Relaxed structures: Pm-3m NiAl(110) on Pa-3 PdSb2(110)

11 cells of NiAl(110) on 2 of PdSb2(110), with [1-13] along [1-10]; the film is strained by −3.1% and −3.1% in the plane and +1.8% along its normal. The learned potential PET-MAD placed the film on the substrate, for up to three pairs of terminations. DFT then relaxed up to 6 Å on each side of the interface, with the rest of the substrate held and the rest of the film rigid, and the same atoms of each slab alone.

The interface (66 Al, 66 Ni, 24 Pd and 48 Sb atoms), relaxed in r2SCAN+rVV10:
204
Lattice="0 9.185 0 -12.9896 0 0 0 0 38.4" pbc="T T F"
Sb -7.428 7.727 6.6
Sb -0.933 7.727 6.6
Sb -10.053 0.08 6.761
Sb -3.558 0.08 6.761
Sb -11.941 3.631 7.867
Sb -5.447 3.631 7.867
Sb -7.258 1.179 7.972
Sb -0.763 1.179 7.972
Pd -9.68 2.295 8.094
Pd -3.185 2.295 8.094
Pd -9.664 7.045 8.057
Pd -3.169 7.045 8.057
Sb -12.21 6.939 8.881
Sb -5.715 6.939 8.881
Sb -8.878 4.688 8.961
Sb -2.383 4.688 8.961
Pd -12.947 4.621 10.185
Pd -6.452 4.621 10.185
Pd -6.517 0.016 10.28
Pd -0.023 0.016 10.28
Sb -10.619 1.169 10.256
Sb -4.124 1.169 10.256
Sb -8.924 8.078 10.335
Sb -2.429 8.078 10.335
Sb -10.506 4.607 11.31
Sb -4.011 4.607 11.31
Sb -7.315 2.357 11.366
Sb -0.821 2.357 11.366
Pd -9.742 2.296 12.535
Pd -3.247 2.296 12.535
Sb -7.316 5.728 12.535
Sb -0.821 5.728 12.535
Pd -9.742 6.889 12.535
Pd -3.247 6.889 12.535
Sb -12.169 8.05 12.535
Sb -5.674 8.05 12.535
Sb -8.921 0 13.67
Sb -2.426 0 13.67
Sb -12.169 2.296 13.696
Sb -5.674 2.296 13.696
Pd -0.01 0.009 14.837
Sb -8.913 3.425 14.832
Pd -12.978 4.612 14.828
Pd -6.501 4.615 14.772
Sb -10.553 5.705 14.792
Pd -6.481 9.142 14.842
Sb -2.41 3.458 14.864
Sb -4.041 5.785 14.855
Sb -0.798 6.898 16.007
Sb -10.58 9.137 15.963
Sb -4.061 9.173 16.008
Sb -7.234 6.829 16.06
Sb -5.674 3.419 16.928
Sb -7.307 1.061 17.121
Sb -0.813 1.264 17.105
Pd -9.713 2.287 17.095
Pd -3.248 2.365 17.15
Sb -12.141 3.548 17.14
Pd -9.751 6.777 17.056
Pd -3.199 6.888 17.192
Sb -12.138 6.995 18.35
Sb -5.517 6.476 18.438
Sb -9.076 4.471 18.643
Sb -2.448 4.629 18.629
Sb -8.897 7.769 19.244
Sb -4.897 1.684 19.336
Sb -2.378 8.567 19.302
Pd -6.548 8.815 19.348
Pd -12.806 0.216 19.392
Sb -10.297 1.136 19.356
Pd -6.548 4.031 19.353
Pd -12.835 4.742 19.405
Al -10.877 4.166 21.179
Al -7.308 2.537 21.336
Al -2.548 3.324 21.343
Ni -8.49 4.605 21.273
Al -1.405 5.809 21.272
Al -4.97 7.559 21.298
Al -12.084 1.708 21.426
Al -8.416 0.108 21.539
Ni -4.928 2.952 21.548
Al -6.112 5.085 21.485
Ni -3.748 5.427 21.529
Al -9.726 6.64 21.534
Ni -7.355 7.176 21.487
Al -0.234 8.278 21.526
Ni -10.86 8.752 21.501
Al -3.685 0.817 21.596
Ni -1.378 1.225 21.611
Ni -9.685 2.1 21.586
Ni -12.064 6.196 21.595
Ni -2.608 7.851 21.647
Ni -6.057 0.505 21.702
Ni -0.226 3.745 21.7
Ni -12.601 0.421 23.55
Al -10.25 0.839 23.547
Ni -7.865 1.32 23.549
Ni -3.123 2.117 23.546
Ni -11.399 2.937 23.496
Al -9.048 3.388 23.478
Ni -6.691 3.775 23.513
Al -4.336 4.188 23.544
Ni -1.978 4.584 23.494
Ni -10.266 5.402 23.512
Al -7.903 5.855 23.469
Ni -5.542 6.285 23.499
Ni -0.833 7.052 23.521
Al -11.447 7.504 23.548
Ni -9.085 7.946 23.531
Ni -4.354 8.737 23.544
Al -5.491 1.707 23.616
Al -0.786 2.491 23.605
Al -12.609 5.004 23.604
Al -3.188 6.641 23.583
Al -6.72 8.361 23.568
Al -1.974 9.172 23.604
Al -8.476 0.01 25.603
Ni -6.117 0.429 25.623
Al -3.748 0.836 25.607
Ni -1.377 1.254 25.633
Al -11.999 1.677 25.607
Ni -9.637 2.11 25.566
Al -7.285 2.527 25.611
Ni -4.91 2.942 25.637
Al -2.557 3.346 25.605
Ni -0.198 3.756 25.64
Al -10.83 4.179 25.602
Ni -8.48 4.607 25.558
Al -6.118 5.017 25.585
Ni -3.753 5.415 25.61
Al -1.399 5.838 25.607
Ni -12.037 6.266 25.626
Al -9.666 6.681 25.591
Ni -7.304 7.088 25.594
Al -4.944 7.514 25.611
Ni -2.584 7.925 25.612
Al -0.212 8.345 25.605
Ni -10.836 8.771 25.579
Al -1.98 0.004 27.67
Ni -12.608 0.421 27.678
Al -10.246 0.839 27.67
Ni -7.885 1.256 27.678
Al -5.522 1.674 27.67
Ni -3.161 2.091 27.678
Al -0.799 2.509 27.67
Ni -11.427 2.926 27.678
Al -9.065 3.344 27.67
Ni -6.704 3.761 27.678
Al -4.341 4.179 27.67
Ni -1.98 4.596 27.678
Al -12.608 5.014 27.67
Ni -10.246 5.431 27.678
Al -7.884 5.849 27.67
Ni -5.523 6.266 27.678
Al -3.161 6.684 27.67
Ni -0.799 7.101 27.678
Al -11.427 7.519 27.67
Ni -9.065 7.936 27.678
Al -6.703 8.354 27.67
Ni -4.342 8.771 27.678
Al -8.474 0.004 29.729
Ni -6.113 0.421 29.686
Al -3.75 0.839 29.729
Ni -1.389 1.256 29.686
Al -12.016 1.674 29.729
Ni -9.655 2.091 29.686
Al -7.293 2.509 29.729
Ni -4.932 2.926 29.686
Al -2.569 3.344 29.729
Ni -0.208 3.761 29.686
Al -10.836 4.179 29.729
Ni -8.474 4.596 29.686
Al -6.112 5.014 29.729
Ni -3.751 5.431 29.686
Al -1.389 5.849 29.729
Ni -12.017 6.266 29.686
Al -9.655 6.684 29.729
Ni -7.293 7.101 29.686
Al -4.931 7.519 29.729
Ni -2.57 7.936 29.686
Al -0.208 8.354 29.729
Ni -10.836 8.771 29.686
Ni -12.607 0.422 31.683
Ni -7.884 1.257 31.683
Ni -3.16 2.092 31.683
Ni -11.427 2.927 31.683
Ni -6.703 3.762 31.683
Ni -1.98 4.597 31.683
Ni -10.246 5.432 31.683
Ni -5.522 6.267 31.683
Ni -0.799 7.102 31.683
Ni -9.065 7.937 31.683
Ni -4.341 8.772 31.683
Al -1.979 0.004 31.869
Al -10.245 0.839 31.869
Al -5.521 1.674 31.869
Al -0.798 2.509 31.869
Al -9.064 3.344 31.869
Al -4.34 4.179 31.869
Al -12.607 5.014 31.869
Al -7.883 5.849 31.869
Al -3.16 6.684 31.869
Al -11.426 7.519 31.869
Al -6.702 8.354 31.869

The strained slab of Pm-3m NiAl(110) alone (66 Al and 66 Ni atoms), relaxed in r2SCAN+rVV10:
132
Lattice="0 9.185 0 -12.9896 0 0 0 0 24" pbc="T T F"
Al -3.75 0.834 6.693
Al -12.016 1.669 6.693
Al -7.292 2.503 6.693
Al -2.569 3.338 6.693
Al -10.835 4.173 6.693
Al -6.111 5.008 6.693
Al -1.388 5.843 6.693
Al -9.654 6.678 6.693
Al -4.93 7.513 6.693
Al -0.207 8.348 6.693
Al -8.473 9.184 6.693
Ni -6.111 0.416 6.957
Ni -1.388 1.251 6.957
Ni -9.654 2.086 6.957
Ni -4.93 2.921 6.957
Ni -0.207 3.756 6.957
Ni -8.473 4.591 6.957
Ni -3.75 5.426 6.957
Ni -12.016 6.261 6.957
Ni -7.292 7.096 6.957
Ni -2.569 7.931 6.957
Ni -10.835 8.766 6.957
Ni -12.606 0.416 8.894
Al -10.244 0.833 8.896
Ni -7.882 1.251 8.894
Al -5.521 1.668 8.896
Ni -3.159 2.086 8.894
Al -0.797 2.503 8.896
Ni -11.425 2.921 8.894
Al -9.063 3.338 8.896
Ni -6.702 3.756 8.894
Al -4.34 4.173 8.896
Ni -1.978 4.591 8.894
Al -12.606 5.008 8.896
Ni -10.244 5.426 8.894
Al -7.882 5.843 8.896
Ni -5.521 6.261 8.894
Al -3.159 6.678 8.896
Ni -0.797 7.096 8.894
Al -11.425 7.513 8.896
Ni -9.063 7.931 8.894
Al -6.702 8.348 8.896
Ni -4.34 8.766 8.894
Al -1.978 9.183 8.896
Ni -6.111 0.416 10.94
Ni -1.387 1.251 10.94
Ni -9.654 2.086 10.94
Ni -4.93 2.921 10.94
Ni -0.207 3.756 10.94
Ni -8.473 4.591 10.94
Ni -3.749 5.426 10.94
Ni -12.015 6.261 10.94
Ni -7.292 7.096 10.94
Ni -2.568 7.931 10.94
Ni -10.834 8.766 10.94
Al -3.749 0.833 10.957
Al -12.015 1.668 10.957
Al -7.292 2.503 10.957
Al -2.568 3.338 10.957
Al -10.835 4.173 10.957
Al -6.111 5.008 10.957
Al -1.387 5.843 10.957
Al -9.654 6.678 10.957
Al -4.93 7.513 10.957
Al -0.207 8.348 10.957
Al -8.473 9.183 10.957
Ni -12.606 0.415 13.028
Al -10.244 0.833 13.019
Ni -7.883 1.25 13.028
Al -5.52 1.668 13.019
Ni -3.159 2.086 13.028
Al -0.797 2.503 13.019
Ni -11.425 2.921 13.028
Al -9.063 3.338 13.019
Ni -6.702 3.755 13.028
Al -4.339 4.173 13.019
Ni -1.978 4.59 13.028
Al -12.606 5.008 13.019
Ni -10.244 5.426 13.028
Al -7.882 5.843 13.019
Ni -5.521 6.261 13.028
Al -3.159 6.678 13.019
Ni -0.797 7.096 13.028
Al -11.425 7.513 13.019
Ni -9.063 7.931 13.028
Al -6.701 8.348 13.019
Ni -4.34 8.765 13.028
Al -1.978 9.183 13.019
Ni -6.111 0.415 15.036
Ni -1.387 1.25 15.036
Ni -9.653 2.086 15.036
Ni -4.93 2.921 15.036
Ni -0.206 3.755 15.036
Ni -8.472 4.59 15.036
Ni -3.749 5.426 15.036
Ni -12.015 6.261 15.036
Ni -7.291 7.096 15.036
Ni -2.568 7.931 15.036
Ni -10.834 8.765 15.036
Al -3.748 0.834 15.078
Al -12.014 1.669 15.078
Al -7.291 2.503 15.078
Al -2.567 3.338 15.078
Al -10.834 4.173 15.078
Al -6.11 5.008 15.078
Al -1.387 5.843 15.078
Al -9.653 6.678 15.078
Al -4.929 7.513 15.078
Al -0.206 8.348 15.078
Al -8.472 9.184 15.078
Ni -12.605 0.416 17.033
Ni -7.882 1.251 17.033
Ni -3.158 2.086 17.033
Ni -11.425 2.921 17.033
Ni -6.701 3.756 17.033
Ni -1.978 4.591 17.033
Ni -10.244 5.426 17.033
Ni -5.52 6.261 17.033
Ni -0.797 7.096 17.033
Ni -9.063 7.931 17.033
Ni -4.339 8.766 17.033
Al -10.243 0.834 17.218
Al -5.519 1.669 17.218
Al -0.796 2.504 17.218
Al -9.062 3.339 17.218
Al -4.338 4.174 17.218
Al -12.605 5.009 17.218
Al -7.881 5.844 17.218
Al -3.158 6.679 17.218
Al -11.424 7.514 17.218
Al -6.7 8.349 17.218
Al -1.977 9.184 17.218

The interface (66 Al, 66 Ni, 24 Pd and 48 Sb atoms), relaxed in r2SCAN+rVV10:
204
Lattice="0 9.185 0 -12.9896 0 0 0 0 38.4" pbc="T T F"
Sb -7.466 7.77 6.54
Sb -0.971 7.77 6.54
Sb -12.133 3.512 7.566
Sb -5.638 3.512 7.566
Sb -7.455 1.199 7.806
Sb -0.96 1.199 7.806
Pd -9.661 7.104 7.827
Pd -3.166 7.104 7.827
Pd -9.8 2.413 7.877
Pd -3.305 2.413 7.877
Sb -8.876 4.747 8.638
Sb -2.382 4.747 8.638
Sb -12.187 6.965 8.652
Sb -5.693 6.965 8.652
Pd -12.982 4.651 9.894
Pd -6.487 4.651 9.894
Sb -10.63 1.177 9.97
Sb -4.135 1.177 9.97
Pd -6.512 0.045 10.05
Pd -0.017 0.045 10.05
Sb -8.909 8.11 10.079
Sb -2.414 8.11 10.079
Sb -10.514 4.612 11.01
Sb -4.019 4.612 11.01
Sb -7.316 2.391 11.1
Sb -0.822 2.391 11.1
Pd -9.742 2.296 12.263
Pd -3.247 2.296 12.263
Sb -7.316 5.728 12.263
Sb -0.821 5.728 12.263
Pd -9.742 6.889 12.263
Pd -3.247 6.889 12.263
Sb -12.169 8.05 12.263
Sb -5.674 8.05 12.263
Sb -8.921 0 13.398
Sb -2.426 0 13.398
Sb -12.169 2.296 13.424
Sb -5.674 2.296 13.424
Pd -6.495 0 14.559
Pd 0 0 14.559
Sb -8.921 3.432 14.559
Sb -2.426 3.432 14.559
Pd -6.495 4.593 14.559
Pd 0 4.593 14.559
Sb -10.563 5.753 14.559
Sb -4.068 5.753 14.559
Sb -0.86 6.921 15.655
Sb -10.548 9.179 15.694
Sb -4.101 9.183 15.712
Sb -7.268 6.884 15.751
Sb -12.104 3.297 16.697
Pd -9.692 2.252 16.84
Pd -3.336 2.332 16.82
Sb -5.796 3.489 16.844
Pd -9.71 6.842 16.814
Sb -7.302 1.128 16.875
Sb -0.922 1.131 16.943
Pd -3.244 6.947 16.927
Sb -2.092 4.557 17.654
Sb -12.116 7.285 17.886
Sb -9.094 4.499 18.207
Sb -5.654 6.961 18.173
Sb -8.9 7.817 19.111
Pd -6.653 0.071 19.21
Sb -4.362 1.286 19.226
Pd -6.637 4.608 19.174
Pd -12.748 0.239 19.312
Sb -10.158 1.189 19.261
Pd -0.671 2.859 19.296
Sb -2.216 8.268 19.261
Sb -11.91 4.859 19.409
Sb -4.049 4.37 19.601
Ni -6.869 6.961 20.601
Al -6.908 2.37 21.249
Al -11.682 1.535 21.488
Ni -4.476 2.743 21.516
Al -2.077 3.184 21.478
Al -10.33 3.999 21.547
Ni -8.046 4.449 21.526
Al -0.995 5.702 21.535
Al -4.589 7.355 21.516
Al -12.77 8.153 21.488
Ni -10.385 8.601 21.496
Ni -5.624 0.327 21.613
Al -3.271 0.64 21.64
Ni -0.977 1.081 21.608
Ni -9.262 1.884 21.555
Ni -12.719 3.681 21.647
Al -5.774 4.989 21.614
Al -9.167 6.531 21.554
Al -7.951 9.011 21.552
Ni -11.58 6.085 21.661
Ni -2.178 7.714 21.669
Ni -3.349 5.286 21.773
Ni -7.451 1.112 23.537
Ni -6.276 3.602 23.521
Ni -12.181 0.27 23.577
Al -9.822 0.685 23.572
Al -5.093 1.53 23.612
Ni -2.704 1.95 23.594
Al -0.364 2.357 23.612
Ni -11.002 2.764 23.56
Al -8.62 3.188 23.558
Ni -1.546 4.442 23.583
Ni -9.783 5.295 23.571
Al -7.444 5.719 23.564
Ni -0.362 6.96 23.579
Al -10.984 7.386 23.591
Al -6.281 8.184 23.559
Ni -3.948 8.597 23.598
Al -1.547 9.032 23.634
Al -3.918 3.992 23.652
Al -12.165 4.871 23.657
Ni -5.059 6.095 23.692
Al -2.721 6.538 23.702
Ni -8.636 7.808 23.654
Ni -9.222 1.946 25.645
Al -6.868 2.363 25.635
Al -10.408 4.029 25.648
Ni -8.064 4.448 25.644
Ni -6.853 6.945 25.618
Ni -10.399 8.634 25.648
Ni -5.679 0.277 25.667
Al -3.321 0.691 25.655
Ni -0.958 1.11 25.674
Al -11.585 1.53 25.655
Ni -4.503 2.766 25.678
Al -2.137 3.196 25.671
Ni -12.772 3.611 25.668
Al -5.699 4.844 25.672
Ni -3.33 5.279 25.698
Al -0.955 5.702 25.668
Ni -11.584 6.127 25.678
Al -9.224 6.537 25.67
Al -4.502 7.379 25.691
Ni -2.134 7.801 25.703
Al -12.761 8.208 25.658
Al -8.031 9.053 25.662
Ni -12.177 0.273 27.736
Al -9.815 0.691 27.728
Ni -7.453 1.108 27.736
Al -5.091 1.526 27.728
Ni -2.73 1.943 27.736
Al -0.367 2.361 27.728
Ni -10.996 2.778 27.736
Al -8.634 3.196 27.728
Ni -6.272 3.613 27.736
Al -3.91 4.031 27.728
Ni -1.549 4.448 27.736
Al -12.176 4.866 27.728
Ni -9.815 5.283 27.736
Al -7.453 5.701 27.728
Ni -5.091 6.118 27.736
Al -2.729 6.536 27.728
Ni -0.368 6.953 27.736
Al -10.995 7.371 27.728
Ni -8.634 7.788 27.736
Al -6.272 8.206 27.728
Ni -3.911 8.623 27.736
Al -1.548 9.041 27.728
Ni -5.681 0.273 29.744
Ni -0.958 1.108 29.744
Ni -9.224 1.943 29.744
Ni -4.5 2.778 29.744
Ni -12.767 3.613 29.744
Ni -8.043 4.448 29.744
Ni -3.32 5.283 29.744
Ni -11.586 6.118 29.744
Ni -6.862 6.953 29.744
Ni -2.139 7.788 29.744
Ni -10.405 8.623 29.744
Al -3.319 0.691 29.787
Al -11.585 1.526 29.787
Al -6.862 2.361 29.787
Al -2.138 3.196 29.787
Al -10.404 4.031 29.787
Al -5.681 4.866 29.787
Al -0.957 5.701 29.787
Al -9.223 6.536 29.787
Al -4.5 7.372 29.787
Al -12.766 8.207 29.787
Al -8.043 9.041 29.787
Ni -12.176 0.274 31.742
Ni -7.453 1.109 31.742
Ni -2.729 1.944 31.742
Ni -10.995 2.779 31.742
Ni -6.272 3.614 31.742
Ni -1.548 4.449 31.742
Ni -9.814 5.284 31.742
Ni -5.091 6.119 31.742
Ni -0.367 6.954 31.742
Ni -8.634 7.789 31.742
Ni -3.91 8.624 31.742
Al -9.813 0.692 31.926
Al -5.09 1.527 31.926
Al -0.367 2.362 31.926
Al -8.633 3.197 31.926
Al -3.909 4.032 31.926
Al -12.175 4.867 31.926
Al -7.452 5.702 31.926
Al -2.728 6.537 31.926
Al -10.994 7.372 31.926
Al -6.271 8.207 31.926
Al -1.547 9.042 31.926

The interface (66 Al, 66 Ni, 24 Pd and 48 Sb atoms), relaxed in r2SCAN+rVV10:
204
Lattice="0 9.185 0 -12.9896 0 0 0 0 38.4" pbc="T T F"
Sb -8.866 3.426 6.914
Sb -2.371 3.426 6.914
Sb -10.661 5.694 6.971
Sb -4.166 5.694 6.971
Pd -6.57 4.656 7.132
Pd -0.076 4.656 7.132
Pd -12.804 0.031 7.154
Pd -6.309 0.031 7.154
Sb -7.459 7.008 7.84
Sb -0.964 7.008 7.84
Sb -10.28 9.177 7.794
Sb -3.786 9.177 7.794
Sb -7.274 1.158 9.231
Sb -0.78 1.158 9.231
Pd -9.692 2.26 9.204
Pd -3.197 2.26 9.204
Sb -12.072 3.454 9.175
Sb -5.577 3.454 9.175
Pd -9.795 6.923 9.205
Pd -3.3 6.923 9.205
Sb -12.274 6.918 10.198
Sb -5.779 6.918 10.198
Sb -8.915 4.617 10.276
Sb -2.42 4.617 10.276
Pd -12.982 4.61 11.443
Pd -6.488 4.61 11.443
Sb -10.565 1.13 11.461
Sb -4.07 1.13 11.461
Sb -8.93 8.014 11.47
Sb -2.435 8.014 11.47
Pd -6.502 9.169 11.488
Pd -0.008 9.169 11.488
Sb -7.316 2.296 12.597
Sb -0.821 2.296 12.597
Sb -10.563 4.593 12.622
Sb -4.068 4.593 12.622
Pd -9.742 2.296 13.758
Pd -3.247 2.296 13.758
Sb -7.316 5.728 13.758
Sb -0.821 5.728 13.758
Pd -9.742 6.889 13.758
Pd -3.247 6.889 13.758
Sb -12.169 8.05 13.758
Sb -5.674 8.05 13.758
Sb -5.646 2.294 14.846
Sb -9.001 0.031 14.94
Sb -2.388 0.019 14.925
Sb -12.16 2.286 14.948
Pd -6.499 0.029 15.952
Pd -6.453 4.552 15.983
Pd -0.024 4.575 16.046
Sb -10.558 5.688 16.036
Sb -4.026 5.704 16.024
Sb -8.912 3.341 16.105
Sb -2.369 3.326 16.109
Pd -12.948 9.172 16.127
Sb -7.451 6.908 16.862
Sb -4.111 0.062 17.212
Sb -0.901 6.903 17.164
Sb -10.574 0.003 17.385
Sb -7.399 0.994 18.246
Sb -5.684 3.228 18.188
Pd -9.544 6.898 18.45
Pd -3.344 7.032 18.397
Pd -9.691 2.236 18.622
Pd -3.339 2.168 18.597
Sb -12.222 3.225 18.786
Sb -0.997 0.786 18.87
Sb -8.206 4.505 19.06
Sb -2.551 4.68 19.091
Sb -11.869 6.139 19.082
Sb -5.867 7.084 19.152
Al -7.18 0.96 21.029
Al -8.41 7.659 20.994
Al -3.645 8.443 20.988
Al -11.893 0.107 21.101
Al -2.487 1.778 21.085
Al -10.693 2.618 21.076
Al -5.989 3.458 21.071
Ni -9.544 0.56 21.19
Ni -4.818 1.37 21.235
Ni -0.08 2.19 21.186
Ni -8.377 3.095 21.225
Ni -11.909 4.692 21.235
Ni -7.129 5.597 21.219
Ni -2.473 6.362 21.206
Ni -10.747 7.236 21.156
Ni -1.269 8.905 21.221
Ni -3.626 3.834 21.291
Al -1.222 4.272 21.309
Al -9.572 5.191 21.298
Al -4.758 5.898 21.262
Al -0.16 6.832 21.308
Ni -6.033 8.071 21.359
Ni -6.613 2.207 23.141
Ni -7.769 8.9 23.147
Ni -3.039 0.52 23.175
Al -0.686 0.948 23.233
Ni -11.32 1.371 23.186
Al -8.958 1.79 23.209
Ni -1.884 2.996 23.225
Ni -10.152 3.856 23.226
Al -7.781 4.307 23.25
Ni -5.423 4.675 23.216
Ni -8.929 6.428 23.231
Ni -4.222 7.235 23.207
Al -1.875 7.633 23.236
Ni -12.484 8.083 23.244
Al -10.125 8.477 23.191
Al -5.4 0.14 23.261
Al -4.243 2.596 23.261
Al -12.495 3.441 23.257
Al -3.043 5.122 23.278
Ni -0.679 5.539 23.291
Al -11.31 5.984 23.253
Al -6.584 6.798 23.295
Al -11.894 0.127 25.291
Ni -9.534 0.54 25.257
Al -7.181 0.952 25.262
Ni -4.82 1.362 25.317
Al -2.464 1.775 25.287
Ni -0.112 2.195 25.294
Al -10.73 2.615 25.29
Ni -8.372 3.029 25.296
Al -6.014 3.446 25.279
Ni -3.658 3.861 25.305
Al -1.282 4.28 25.308
Ni -11.894 4.705 25.289
Al -9.539 5.135 25.282
Ni -7.179 5.544 25.312
Al -4.812 5.96 25.289
Ni -2.442 6.38 25.298
Al -0.08 6.803 25.305
Ni -10.705 7.235 25.291
Al -8.348 7.648 25.286
Ni -5.977 8.058 25.323
Al -3.625 8.466 25.281
Ni -1.268 8.885 25.305
Al -5.409 0.118 27.356
Ni -3.048 0.535 27.364
Al -0.686 0.953 27.356
Ni -11.314 1.37 27.364
Al -8.952 1.788 27.356
Ni -6.59 2.205 27.364
Al -4.228 2.623 27.356
Ni -1.867 3.04 27.364
Al -12.494 3.458 27.356
Ni -10.133 3.875 27.364
Al -7.771 4.293 27.356
Ni -5.41 4.71 27.364
Al -3.047 5.128 27.356
Ni -0.686 5.545 27.364
Al -11.313 5.963 27.356
Ni -8.952 6.38 27.364
Al -6.59 6.798 27.356
Ni -4.229 7.215 27.364
Al -1.866 7.633 27.356
Ni -12.495 8.05 27.364
Al -10.133 8.468 27.356
Ni -7.771 8.885 27.364
Al -11.903 0.118 29.415
Ni -9.542 0.535 29.373
Al -7.18 0.953 29.415
Ni -4.819 1.37 29.373
Al -2.456 1.788 29.415
Ni -0.095 2.205 29.373
Al -10.722 2.623 29.415
Ni -8.361 3.04 29.373
Al -5.999 3.458 29.415
Ni -3.638 3.875 29.373
Al -1.275 4.293 29.415
Ni -11.904 4.71 29.373
Al -9.541 5.128 29.415
Ni -7.18 5.545 29.373
Al -4.818 5.963 29.415
Ni -2.457 6.38 29.373
Al -0.095 6.798 29.415
Ni -10.723 7.215 29.373
Al -8.361 7.633 29.415
Ni -5.999 8.05 29.373
Al -3.637 8.469 29.415
Ni -1.276 8.885 29.373
Ni -3.047 0.536 31.37
Ni -11.313 1.371 31.37
Ni -6.59 2.206 31.37
Ni -1.866 3.041 31.37
Ni -10.132 3.876 31.37
Ni -5.409 4.711 31.37
Ni -0.686 5.546 31.37
Ni -8.952 6.381 31.37
Ni -4.228 7.216 31.37
Ni -12.494 8.051 31.37
Ni -7.771 8.886 31.37
Al -5.408 0.119 31.555
Al -0.685 0.954 31.555
Al -8.951 1.789 31.555
Al -4.227 2.624 31.555
Al -12.493 3.459 31.555
Al -7.77 4.294 31.555
Al -3.046 5.129 31.555
Al -11.312 5.964 31.555
Al -6.589 6.799 31.555
Al -1.865 7.634 31.555
Al -10.132 8.469 31.555
